Relaxed crystal structures

KIO3 (I23), relaxed in r2SCAN:
{"group": "I23", "cell": {"a": 8.925}, "sites": [["K", "2a", 0, 0, 0], ["K", "6b", 0, 0.5, 0.5], ["I", "8c", 0.2626, 0.2626, 0.2626], ["O", "24f", 0.4614, 0.277, 0.2205]]}

KIO3 (P212121), relaxed in r2SCAN:
{"group": "P2_12_12_1", "cell": {"a": 9.011, "b": 6.353, "c": 6.261}, "sites": [["K", "4a", -0.0016, 0.2142, 0.4879], ["I", "4a", 0.2487, 0.2394, 0.0351], ["O", "4a", 0.4487, 0.2277, 0.0694], ["O", "4a", 0.1989, -0.0003, 0.1762], ["O", "4a", 0.2053, 0.4322, 0.2401]]}

KIO3 (P-421c), relaxed in r2SCAN:
{"group": "P-42_1c", "cell": {"a": 8.925, "c": 8.963}, "sites": [["K", "2a", 0, 0, 0], ["K", "2b", 0, 0, 0.5], ["K", "4d", 0, 0.5, -0.0181], ["I", "8e", 0.2503, 0.229, 0.2632], ["O", "8e", 0.4527, 0.206, 0.2722], ["O", "8e", 0.201, 0.0355, 0.2245], ["O", "8e", 0.2643, 0.2893, -0.0379]]}

KIO3 (I-42m), relaxed in r2SCAN:
{"group": "I-42m", "cell": {"a": 8.922, "c": 8.951}, "sites": [["K", "2a", 0, 0, 0], ["K", "2b", 0, 0, 0.5], ["K", "4c", 0, 0.5, 0], ["I", "8i", 0.2332, 0.2332, 0.2474], ["O", "8i", 0.215, 0.215, 0.4489], ["O", "16j", 0.0363, 0.2556, 0.2012]]}

KNbO3 (P63/mmc), relaxed in r2SCAN:
{"group": "P6_3/mmc", "cell": {"a": 5.797, "c": 14.096}, "sites": [["K", "2b", 0, 0, 0.25], ["K", "4f", "1/3", "2/3", 0.1092], ["Nb", "2a", 0, 0, 0], ["Nb", "4f", "1/3", "2/3", 0.849], ["O", "6h", 0.5214, 0.0428, 0.25], ["O", "12k", 0.8361, 0.6722, 0.0801]]}
